Relaxed structures from a DFT study of these cases:
- an O vacancy with added NH near the interface of amorphous Al2O3 on amorphous InGaZnO4
- an O vacancy near the interface of amorphous Al2O3 on amorphous InGaZnO4

They can include metastable forms and reference structures, such as a clean host or a free molecule. Learned potentials proposed many of the starting structures, and made any amorphous part.

A periodic cell (Al52Ga20HIn20NO157Zn20, charge +1, net moment 1 μB), relaxed in HSE06:
271
Lattice="11 0 0 0 11 0 0 0 25.6374" pbc="T T T"
Ga 8.3 3.64 0.151
O 7.554 9.454 0.211
O 0.249 9.835 0.184
H 8.609 6.107 0.397
In 2.614 3.963 0.471
O 5.758 7.175 0.637
Zn 6.799 0.141 0.69
Zn 3.499 0.565 0.663
O 8.938 5.404 0.974
Ga 5.701 5.279 1.08
In 3.664 7.55 1.051
O 1.521 7.744 1.129
In 9.364 9.035 1.093
O 5.806 3.193 1.154
O 3.854 5.408 1.271
In 0.124 6.196 1.292
O 2.993 2.224 1.632
Zn 0.032 2.849 1.557
O 9.107 2.858 1.589
O 3.36 9.828 1.571
O 0.312 0.899 1.655
Zn 1.472 9.662 1.8
O 0.883 4.448 2.231
O 5.771 0.286 2.343
O 8.796 10.517 2.499
Ga 5.847 2.108 2.576
O 9.653 7.467 2.588
O 6.405 5.551 2.855
Ga 10.363 0.261 3.084
Zn 8.413 5.887 3.1
O 4.332 7.71 3.073
Ga 2.867 2.034 3.446
Zn 8.883 2.874 3.509
O 0.415 9.704 3.476
In 4.275 9.889 3.466
O 1.067 6.703 3.641
O 7.225 2.014 3.772
O 4.627 2.663 3.878
Zn 5.021 4.681 4.006
Ga 1.361 4.859 3.996
Ga 10.766 7.971 3.99
O 2.892 0.346 4.098
Zn 2.892 7.114 4.23
In 7.394 10.904 4.166
O 9.308 4.562 4.275
In 6.003 7.349 4.345
O 1.673 3.002 4.404
O 6.024 9.402 4.433
O 10.132 1.451 4.458
O 3.223 5.186 4.56
O 7.888 6.885 5.026
Zn 1.617 10.186 5.033
O 2.962 8.816 5.113
Ga 5.671 2.403 5.545
O 6.19 4.184 5.532
O 8.77 10.067 5.519
Zn 0.133 2.957 5.691
O 10.641 8.103 5.77
O 6.567 0.886 5.939
O 0.862 4.929 5.887
In 8.262 4.971 5.998
O 5.039 6.836 6.148
In 2.783 4.043 6.388
In 9.769 0.557 6.501
O 4.106 2.318 6.59
In 8.672 8.233 6.616
O 0.826 10.747 6.722
Zn 0.285 6.538 6.771
In 3.844 8.302 6.942
O 9.686 2.626 6.997
Zn 2.707 0.945 7.144
O 1.467 2.558 7.211
O 4.138 10.397 7.297
Zn 5.631 5.417 7.425
O 9.393 6.297 7.383
O 1.731 7.705 7.623
In 6.362 10.823 7.675
O 7.414 4.446 7.817
O 7.051 8.817 7.808
Ga 0.813 9.319 7.926
O 3.989 4.495 8.003
O 8.435 0.429 8.157
In 8.08 2.563 8.522
O 6.072 1.895 8.646
Ga 4.405 2.726 8.575
O 10.121 9.051 8.635
In 0.245 3.039 8.85
Zn 8.55 5.519 9.043
O 4.192 8.337 9.033
O 3.328 1.175 9.12
Ga 3.881 10.229 9.195
O 5.909 6.125 9.304
O 1.967 9.78 9.353
O 10.964 1.092 9.522
O 9.437 3.796 9.636
Zn 2.254 7.613 9.599
In 6.29 8.154 9.656
O 5.699 10.393 9.78
O 1.675 3.919 10.029
In 9.361 10.945 10.004
Zn 1.66 0.518 10.154
O 8.325 7.074 10.232
Ga 9.985 7.919 10.158
O 4.516 3.447 10.382
Ga 4.701 5.305 10.403
O 0.484 6.937 10.399
Zn 6.131 1.246 10.556
O 8.082 1.52 10.591
O 3.217 6.441 10.782
Ga 2.868 3.038 11.204
O 9.75 9.389 11.312
In 1.199 5.347 11.62
O 2.169 1.435 11.719
In 9.177 2.855 11.759
O 3.383 9.377 11.856
Zn 7.543 6.291 11.986
Ga 4.225 7.534 11.997
O 5.894 8.499 11.956
O 5.441 5.949 12.054
O 5.252 1.229 12.24
O 10.931 3.719 12.258
O 8.106 4.534 12.405
Zn 4.987 10.345 12.429
O 2.845 4.276 12.526
O 10.128 1.102 12.791
Ga 0.948 1.287 13.073
Ga 9.797 8.954 13.118
O 8.301 7.773 13.218
Ga 2.287 9.127 13.342
O 0.545 8.29 13.431
Zn 4.352 4.91 13.459
O 3.263 7.375 13.527
Ga 5.942 2.05 13.693
O 0.613 5.624 13.664
O 7.795 2.199 13.777
Ga 6.69 8.45 13.769
O 1.537 10.766 13.921
O 5.875 3.848 14.036
Al 0.051 4.014 14.041
Al 7.753 4.074 14.07
O 6.247 10.198 14.075
O 1.006 2.561 14.344
O 9.492 9.95 14.61
Al 0.66 6.999 14.664
In 9.309 1.079 14.796
O 9.447 3.84 14.849
O 7.473 5.593 15.049
O 3.12 9.251 15.119
O 5.751 7.622 15.227
Al 3.652 7.526 15.335
O 5.321 1.464 15.374
O 4.135 5.717 15.36
O 10.212 7.251 15.615
Al 1.951 10.456 15.657
Al 6.187 10.946 15.671
O 3.079 3.424 15.842
Al 5.836 5.703 15.834
O 1.984 6.794 15.766
Al 1.411 2.547 16.092
O 0.676 4.284 16.15
Al 2.459 5.067 16.1
Al 8.652 6.503 16.055
Al 9.84 8.984 16.071
O 7.823 0.335 16.221
O 2.242 1.017 16.314
Al 4.606 2.781 16.407
O 8.198 8.254 16.373
O 0.478 9.676 16.375
O 10.533 1.893 16.463
Al 9.839 3.6 16.669
O 5.755 4.117 16.785
O 5.546 9.769 16.802
Al 6.519 8.229 16.929
O 8.084 2.83 17.244
O 8.939 5.164 17.206
O 3.975 7.686 17.296
O 6.659 6.403 17.373
Al 7.295 4.344 17.619
O 2.733 10.183 17.703
Al 7.904 1.176 17.768
Al 4.196 9.334 17.835
O 4.294 1.946 17.917
O 2.536 5.229 17.87
Al 2.638 1.068 18.138
O 1.543 2.587 18.074
Al 0.994 9.593 18.082
Al 2.743 6.895 18.325
O 10.321 3.525 18.51
O 10.193 9.096 18.541
Al 10.891 1.806 18.637
Al 1.153 4.32 18.617
O 1.383 7.96 18.569
O 6.488 0.56 18.65
O 9.328 0.828 18.745
O 6.742 8.51 18.716
O 0.866 0.216 18.834
O 0.122 5.754 18.914
Al 7.221 6.801 19.139
Al 9.464 5.053 19.234
O 7.471 4.759 19.334
Al 10.703 7.446 19.273
Al 5.108 1.523 19.448
O 8.953 6.842 19.351
O 4.568 9.382 19.624
Al 9.495 10.312 19.625
Al 6.392 9.996 19.766
O 3.369 0.888 19.881
O 3.49 6.756 19.931
O 1.888 4.257 20.334
O 5.959 2.849 20.411
O 5.977 6.42 20.36
O 0.452 1.927 20.454
O 8.005 10.189 20.479
Al 0.965 0.214 20.711
Al 4.863 7.79 20.706
Al 6.162 4.661 20.768
O 2.061 9.773 20.839
O 5.614 0.39 20.906
Al 3.745 10.463 20.937
O 9.768 4.691 20.971
Al 2.966 5.487 21.033
O 0.123 7.486 20.994
O 10.444 10.37 21.064
Al 1.304 3.024 21.467
O 6.201 8.82 21.455
O 4.387 4.588 21.642
Al 6.567 1.747 21.728
Al 1.676 8.172 21.741
Al 0.082 5.787 21.804
O 3.636 8.28 21.969
O 1.859 6.305 22.133
Al 7.612 9.618 22.085
O 8.234 2.3 22.237
O 7.193 4.823 22.294
Al 8.867 4.123 22.396
O 0.987 0.459 22.532
O 2.691 2.442 22.484
O 0.492 4.017 22.644
O 3.866 10.938 22.742
Al 10.631 10.209 22.837
Al 4.138 3.355 22.886
O 9.061 9.078 22.931
O 7.098 0.107 23.072
O 5.593 2.349 23.105
O 9.859 6.003 23.085
Al 2.456 0.846 23.294
O 0.794 8.845 23.256
O 5.094 6.491 23.593
Al 4.185 7.938 23.582
Al 8.446 1.34 23.741
Al 6.607 5.738 23.694
Al 9.309 7.505 23.699
Al 5.36 10.862 23.691
O 9.933 0.44 24.133
O 9.3 3.675 24.168
O 7.635 7.12 24.211
O 5.401 9.152 24.199
Al 0.077 3.951 24.321
O 4.066 3.469 24.654
O 2.896 8.045 24.736
O 2.105 0.504 24.948
Al 5.689 2.62 25.014
Al 1.129 8.362 24.98
O 7.488 1.92 25.143
O 6.7 4.597 25.099
Al 6.564 8.201 25.14
O 5.171 0.799 25.204
O 0.514 2.532 25.271
O 0.993 5.105 25.288
N 10.277 7.656 25.291
Al 0.372 0.709 25.422

A periodic cell (Al52Ga20HIn20NO157Zn20), relaxed in HSE06:
271
Lattice="11 0 0 0 11 0 0 0 25.6374" pbc="T T T"
O 7.53 9.494 0.206
O 0.273 9.877 0.194
Ga 8.341 3.795 0.305
In 2.625 3.934 0.515
Zn 6.905 0.247 0.63
O 5.713 7.206 0.627
Zn 3.543 0.539 0.66
In 3.602 7.537 1.038
In 9.366 9.018 1.029
Ga 5.7 5.324 1.07
O 9.115 5.333 1.089
O 1.429 7.715 1.145
O 5.829 3.223 1.158
O 3.85 5.409 1.299
In 0.135 6.099 1.413
O 9.075 2.692 1.61
Zn 10.992 2.837 1.604
O 3.35 9.8 1.565
O 0.389 0.907 1.715
O 3.065 2.187 1.652
Zn 1.457 9.658 1.791
O 5.82 0.287 2.313
O 0.994 4.349 2.264
O 8.821 10.512 2.482
Ga 5.842 2.107 2.558
O 9.652 7.506 2.595
O 6.41 5.567 2.854
Zn 8.471 5.803 2.935
Ga 10.38 0.243 3.086
O 4.315 7.691 3.064
In 4.295 9.862 3.438
Ga 2.887 1.998 3.453
Zn 8.88 2.845 3.528
O 0.439 9.695 3.499
O 1.038 6.647 3.65
O 7.193 2.03 3.809
O 4.635 2.658 3.88
Zn 5.026 4.668 3.987
Ga 1.395 4.812 4.033
Ga 10.754 7.969 3.989
O 2.942 0.318 4.127
In 7.402 10.888 4.123
Zn 2.879 7.095 4.215
O 9.318 4.541 4.267
In 6.03 7.323 4.304
O 6.039 9.379 4.402
O 10.142 1.43 4.475
O 1.724 2.958 4.462
O 3.236 5.176 4.581
O 7.897 6.895 5.049
Zn 1.64 10.165 5.034
O 2.963 8.78 5.121
Ga 5.724 2.386 5.51
O 6.193 4.188 5.528
O 8.772 10.044 5.497
Zn 0.162 2.912 5.71
O 10.663 8.091 5.778
O 6.6 0.86 5.94
O 0.881 4.889 5.914
In 8.261 4.995 5.962
O 5.074 6.824 6.134
In 2.817 4.005 6.395
In 9.778 0.517 6.489
O 4.162 2.299 6.596
In 8.675 8.215 6.596
O 0.838 10.725 6.723
Zn 0.295 6.514 6.763
In 3.866 8.271 6.93
O 9.745 2.577 7.038
Zn 2.757 0.922 7.129
O 1.514 2.52 7.231
O 4.16 10.371 7.291
Zn 5.653 5.388 7.396
O 9.41 6.288 7.388
O 1.745 7.677 7.627
In 6.382 10.805 7.67
O 7.445 4.42 7.791
O 7.074 8.805 7.815
Ga 0.829 9.294 7.915
O 4.014 4.478 8.015
O 8.453 0.407 8.155
In 8.102 2.543 8.514
Ga 4.434 2.702 8.575
O 10.143 9.045 8.648
O 6.1 1.875 8.661
In 0.257 3.007 8.842
Zn 8.563 5.498 9.028
O 4.211 8.312 9.026
O 3.359 1.148 9.124
Ga 3.901 10.203 9.187
O 5.931 6.1 9.289
O 1.987 9.758 9.345
O 10.986 1.079 9.567
O 9.449 3.779 9.641
Zn 2.261 7.593 9.591
In 6.305 8.13 9.646
O 5.716 10.367 9.781
O 1.675 3.904 10.029
In 9.38 10.921 9.995
Zn 1.692 0.495 10.153
O 8.333 7.052 10.231
Ga 9.992 7.901 10.154
O 4.522 3.432 10.385
Ga 4.707 5.291 10.379
O 0.491 6.922 10.402
Zn 6.154 1.216 10.56
O 8.101 1.493 10.593
O 3.226 6.426 10.773
Ga 2.873 3.027 11.202
O 9.746 9.367 11.313
In 1.19 5.326 11.616
O 2.182 1.422 11.723
In 9.189 2.841 11.75
O 3.38 9.367 11.857
O 5.443 5.935 12.04
Zn 7.542 6.274 11.98
Ga 4.225 7.52 11.991
O 5.891 8.487 11.962
O 5.26 1.211 12.239
O 10.936 3.702 12.268
O 8.105 4.516 12.397
Zn 4.987 10.33 12.427
O 2.84 4.266 12.526
O 10.13 1.088 12.795
Ga 0.95 1.277 13.069
Ga 9.789 8.94 13.115
O 8.294 7.757 13.22
Ga 2.284 9.12 13.345
Zn 4.352 4.902 13.447
O 0.54 8.288 13.434
O 3.262 7.365 13.523
Ga 5.938 2.036 13.695
O 0.592 5.625 13.65
O 7.788 2.186 13.78
Ga 6.684 8.439 13.77
O 1.538 10.759 13.927
O 5.87 3.836 14.027
Al 0.056 4.01 14.056
Al 7.748 4.062 14.063
O 6.243 10.188 14.081
O 1.011 2.55 14.339
O 9.478 9.94 14.603
Al 0.646 6.991 14.66
In 9.306 1.069 14.792
O 9.437 3.834 14.842
O 7.462 5.585 15.04
O 3.11 9.239 15.12
O 5.739 7.611 15.225
Al 3.642 7.514 15.334
O 5.314 1.455 15.378
O 4.125 5.706 15.354
O 10.198 7.246 15.613
Al 1.948 10.449 15.67
Al 6.183 10.937 15.678
O 3.072 3.417 15.846
Al 5.826 5.694 15.829
O 1.973 6.784 15.755
Al 1.401 2.542 16.088
O 0.665 4.283 16.104
Al 2.449 5.06 16.096
Al 8.636 6.499 16.05
Al 9.825 8.981 16.066
O 7.822 0.326 16.221
O 2.236 1.017 16.316
O 10.524 1.891 16.449
Al 4.595 2.77 16.415
O 8.182 8.25 16.366
O 0.459 9.678 16.377
Al 9.82 3.591 16.66
O 5.745 4.107 16.779
O 5.526 9.756 16.795
Al 6.503 8.22 16.928
O 8.073 2.826 17.235
O 8.924 5.159 17.198
O 3.952 7.674 17.291
O 6.646 6.393 17.365
Al 7.28 4.338 17.62
O 2.713 10.177 17.688
Al 7.894 1.173 17.768
Al 4.174 9.323 17.831
O 4.284 1.949 17.93
O 2.511 5.227 17.866
Al 2.622 1.075 18.145
O 1.528 2.598 18.066
Al 0.971 9.601 18.087
Al 2.716 6.894 18.328
O 10.312 3.53 18.492
O 6.473 0.559 18.628
Al 10.881 1.813 18.648
Al 1.135 4.325 18.632
O 1.36 7.966 18.566
O 10.175 9.11 18.555
O 9.321 0.838 18.744
O 6.719 8.501 18.707
O 0.86 0.227 18.83
O 0.102 5.768 18.884
Al 7.192 6.792 19.145
Al 9.448 5.061 19.208
O 7.455 4.756 19.331
O 8.928 6.845 19.337
Al 10.678 7.455 19.271
Al 5.108 1.53 19.466
O 4.53 9.368 19.612
Al 9.473 10.328 19.642
Al 6.36 9.988 19.761
O 3.318 0.908 19.882
O 3.452 6.756 19.933
O 1.846 4.276 20.349
O 5.939 6.403 20.351
O 0.445 1.943 20.452
O 5.976 2.819 20.452
O 7.973 10.207 20.47
Al 0.97 0.226 20.713
Al 4.831 7.785 20.717
Al 6.138 4.638 20.786
O 2.052 9.776 20.847
O 5.552 0.372 20.859
O 9.778 4.692 20.93
Al 3.742 10.491 20.928
Al 2.935 5.499 21.049
O 0.088 7.492 20.996
O 10.436 10.404 21.067
O 6.178 8.811 21.423
Al 1.278 3.035 21.487
O 4.356 4.587 21.624
Al 6.585 1.682 21.818
Al 0.046 5.794 21.794
Al 1.64 8.192 21.766
O 3.602 8.249 21.99
O 1.81 6.306 22.145
Al 7.552 9.667 22.09
O 8.253 2.366 22.258
O 7.165 4.863 22.303
Al 8.862 4.237 22.387
O 0.987 0.488 22.528
O 2.674 2.486 22.509
O 0.444 4.022 22.668
O 3.846 10.957 22.731
Al 4.134 3.392 22.913
O 9.027 9.144 22.913
Al 10.595 10.265 22.852
O 6.942 0.12 22.982
O 9.723 5.973 23.02
O 5.601 2.426 23.121
Al 2.455 0.875 23.295
O 0.726 8.859 23.262
O 4.988 6.419 23.617
Al 9.223 7.534 23.626
Al 4.11 7.89 23.616
Al 6.558 5.776 23.704
Al 5.317 10.83 23.711
Al 8.714 1.762 23.871
O 7.526 7.224 24.087
O 9.981 0.538 24.166
O 9.322 3.574 24.205
O 5.307 9.128 24.225
Al 0.117 3.936 24.366
O 4.074 3.49 24.684
O 2.79 8.008 24.742
O 2.146 0.543 24.952
Al 5.712 2.631 25.012
Al 0.995 8.329 25.002
O 6.747 4.676 25.136
O 5.181 0.814 25.196
O 7.499 1.974 25.164
N 10.14 7.609 25.238
Al 6.535 8.248 25.153
O 0.552 2.538 25.33
O 1.008 5.104 25.321
Al 0.429 0.704 25.473
H 9.728 6.699 25.481

A periodic cell (Al52Ga20HIn20NO157Zn20), relaxed in HSE06:
271
Lattice="11 0 0 0 11 0 0 0 25.6374" pbc="T T T"
O 7.54 9.462 0.227
O 0.358 9.958 0.234
Ga 8.207 3.643 0.253
In 2.616 3.953 0.449
H 8.563 6.081 0.423
O 5.723 7.174 0.633
Zn 6.867 0.189 0.651
Zn 3.551 0.568 0.661
O 8.797 5.356 1.019
In 9.418 9.038 1.004
Ga 5.695 5.298 1.079
In 0.058 6.223 1.139
In 3.622 7.536 1.061
O 5.899 3.213 1.152
O 1.512 7.759 1.201
O 3.851 5.388 1.288
O 3.072 2.246 1.629
O 9.091 2.819 1.625
Zn 0.012 2.915 1.605
O 3.39 9.853 1.586
O 0.388 1 1.734
Zn 1.505 9.665 1.835
O 0.821 4.551 2.214
O 5.822 0.3 2.333
O 8.834 10.531 2.459
Ga 5.838 2.119 2.572
O 9.631 7.475 2.618
O 6.392 5.57 2.87
Ga 10.383 0.282 3.072
Zn 8.432 5.91 3.106
O 4.323 7.717 3.077
Ga 2.857 2.046 3.428
Zn 8.869 2.874 3.539
O 0.426 9.729 3.501
In 4.292 9.902 3.471
O 7.194 2.046 3.809
O 1.086 6.747 3.77
O 4.622 2.679 3.875
Zn 5.01 4.689 4.001
Ga 1.337 4.901 3.983
Ga 10.754 7.993 3.986
O 2.917 0.374 4.124
In 7.409 10.907 4.12
O 1.633 3.027 4.335
O 9.301 4.563 4.294
Zn 2.907 7.134 4.262
In 6.004 7.349 4.323
O 6.043 9.402 4.419
O 10.114 1.45 4.474
O 3.217 5.186 4.57
O 7.875 6.889 5.047
Zn 1.63 10.2 5.031
O 2.996 8.853 5.128
Ga 5.699 2.404 5.517
O 6.181 4.201 5.546
O 8.752 10.07 5.508
Zn 0.137 2.954 5.667
O 10.629 8.13 5.784
O 6.574 0.877 5.932
O 0.856 4.91 5.901
In 8.252 4.985 6.003
O 5.042 6.843 6.142
In 2.79 4.049 6.378
In 9.769 0.548 6.485
O 4.131 2.329 6.584
In 8.66 8.237 6.602
Zn 0.281 6.543 6.733
O 0.825 10.748 6.723
In 3.856 8.307 6.947
O 9.72 2.616 7.023
Zn 2.738 0.945 7.119
O 1.49 2.54 7.18
O 4.154 10.403 7.304
Zn 5.629 5.408 7.403
O 9.393 6.303 7.387
O 1.736 7.702 7.616
In 6.368 10.825 7.667
O 7.42 4.436 7.823
O 7.055 8.821 7.816
Ga 0.812 9.312 7.908
O 3.986 4.499 8.009
O 8.441 0.427 8.149
In 8.09 2.557 8.522
Ga 4.414 2.725 8.562
O 10.128 9.061 8.649
O 6.081 1.892 8.652
In 0.248 3.028 8.81
Zn 8.562 5.513 9.039
O 4.194 8.34 9.038
O 3.332 1.178 9.117
Ga 3.885 10.233 9.196
O 5.907 6.126 9.287
O 1.969 9.778 9.342
O 10.965 1.102 9.541
O 9.448 3.792 9.638
Zn 2.249 7.612 9.59
In 6.291 8.151 9.654
O 5.701 10.391 9.787
O 1.666 3.904 10.016
In 9.369 10.931 9.988
Zn 1.663 0.517 10.141
O 8.325 7.066 10.232
Ga 9.985 7.913 10.154
O 4.515 3.443 10.375
Ga 4.694 5.301 10.378
O 0.483 6.931 10.398
Zn 6.139 1.242 10.556
O 8.091 1.507 10.59
O 3.213 6.436 10.771
Ga 2.864 3.028 11.189
O 9.747 9.382 11.312
In 1.191 5.332 11.608
O 2.177 1.422 11.715
In 9.196 2.846 11.743
O 3.38 9.369 11.857
O 5.439 5.941 12.036
Zn 7.539 6.277 11.979
Ga 4.221 7.526 11.988
O 5.891 8.492 11.954
O 5.254 1.222 12.239
O 10.944 3.702 12.263
O 8.113 4.521 12.394
Zn 4.988 10.337 12.419
O 2.842 4.268 12.514
O 10.134 1.093 12.792
Ga 0.955 1.273 13.07
Ga 9.794 8.943 13.112
O 8.296 7.763 13.212
Ga 2.286 9.118 13.345
Zn 4.352 4.902 13.443
O 0.543 8.284 13.432
O 3.266 7.363 13.522
O 0.599 5.62 13.65
Ga 5.94 2.041 13.693
O 7.791 2.187 13.775
Ga 6.686 8.442 13.764
O 1.541 10.756 13.929
O 5.877 3.843 14.023
Al 0.065 4.004 14.05
Al 7.758 4.061 14.058
O 6.244 10.19 14.074
O 1.022 2.548 14.338
O 9.491 9.941 14.601
Al 0.653 6.987 14.659
In 9.308 1.07 14.79
O 9.449 3.82 14.839
O 7.477 5.583 15.036
O 3.117 9.235 15.118
O 5.749 7.61 15.22
Al 3.65 7.512 15.333
O 5.321 1.455 15.375
O 4.135 5.704 15.352
O 10.205 7.241 15.611
Al 1.956 10.442 15.671
Al 6.187 10.935 15.674
O 3.084 3.413 15.844
Al 5.839 5.69 15.822
O 1.982 6.779 15.753
Al 1.416 2.535 16.088
O 0.677 4.275 16.113
Al 2.46 5.057 16.096
Al 8.64 6.497 16.059
Al 9.837 8.977 16.059
O 7.826 0.32 16.216
O 2.25 1.009 16.316
Al 4.605 2.766 16.416
O 8.194 8.254 16.365
O 0.471 9.668 16.38
O 10.537 1.88 16.451
Al 9.836 3.581 16.658
O 5.758 4.104 16.774
O 5.535 9.754 16.793
Al 6.516 8.221 16.926
O 8.086 2.81 17.235
O 8.935 5.145 17.192
O 3.967 7.669 17.293
O 6.667 6.394 17.354
Al 7.294 4.322 17.613
O 2.73 10.168 17.692
Al 7.905 1.156 17.77
Al 4.193 9.316 17.841
O 4.301 1.938 17.927
O 2.53 5.22 17.865
Al 2.638 1.062 18.146
O 1.542 2.586 18.065
Al 0.988 9.587 18.091
Al 2.738 6.885 18.333
O 10.324 3.518 18.491
O 6.491 0.538 18.639
Al 10.891 1.798 18.639
Al 1.149 4.316 18.622
O 1.38 7.953 18.567
O 10.196 9.098 18.566
O 9.33 0.817 18.746
O 6.734 8.496 18.707
O 0.871 0.213 18.831
O 0.117 5.758 18.877
Al 7.207 6.787 19.137
Al 9.462 5.055 19.199
O 7.467 4.746 19.321
O 8.943 6.837 19.319
Al 10.696 7.443 19.273
Al 5.122 1.509 19.463
O 4.552 9.351 19.624
Al 9.487 10.31 19.651
Al 6.382 9.969 19.785
O 3.349 0.886 19.878
O 3.47 6.745 19.941
O 1.866 4.259 20.336
O 5.957 6.393 20.341
O 0.446 1.923 20.442
O 5.989 2.806 20.439
O 7.997 10.171 20.492
Al 0.965 0.208 20.719
Al 4.852 7.768 20.731
Al 6.159 4.627 20.767
O 2.056 9.766 20.837
O 5.579 0.356 20.871
O 9.777 4.709 20.925
Al 3.748 10.464 20.933
Al 2.948 5.482 21.046
O 0.105 7.479 20.999
O 10.436 10.383 21.087
O 6.205 8.788 21.446
Al 1.291 3.013 21.463
O 4.379 4.577 21.618
Al 6.608 1.663 21.791
Al 0.055 5.787 21.798
Al 1.655 8.182 21.768
O 3.613 8.264 21.987
O 1.826 6.288 22.143
Al 7.605 9.612 22.119
O 8.267 2.348 22.227
O 7.185 4.852 22.282
Al 8.88 4.217 22.38
O 1 0.479 22.526
O 2.692 2.468 22.472
O 0.429 3.978 22.631
O 3.866 10.941 22.735
Al 4.151 3.361 22.879
Al 10.61 10.233 22.871
O 7.007 0.106 22.991
O 9.055 9.056 22.979
O 5.61 2.381 23.101
O 9.769 5.925 23.064
Al 2.473 0.869 23.281
O 0.781 8.875 23.264
O 5.032 6.469 23.575
Al 4.133 7.925 23.615
Al 6.565 5.756 23.678
Al 5.356 10.838 23.698
Al 8.705 1.697 23.826
Al 9.311 7.454 23.793
O 9.992 0.516 24.164
O 9.298 3.542 24.196
O 7.591 7.122 24.216
O 5.361 9.133 24.22
Al 0.092 3.926 24.322
O 4.074 3.469 24.649
O 2.832 8.044 24.758
O 2.174 0.61 24.947
Al 5.704 2.632 24.984
Al 1.035 8.408 25.023
O 7.505 1.936 25.147
O 6.664 4.595 25.06
O 5.199 0.811 25.196
O 1.043 5.085 25.224
Al 6.551 8.218 25.164
O 0.536 2.562 25.326
N 10.277 7.606 25.334
Al 0.459 0.748 25.489
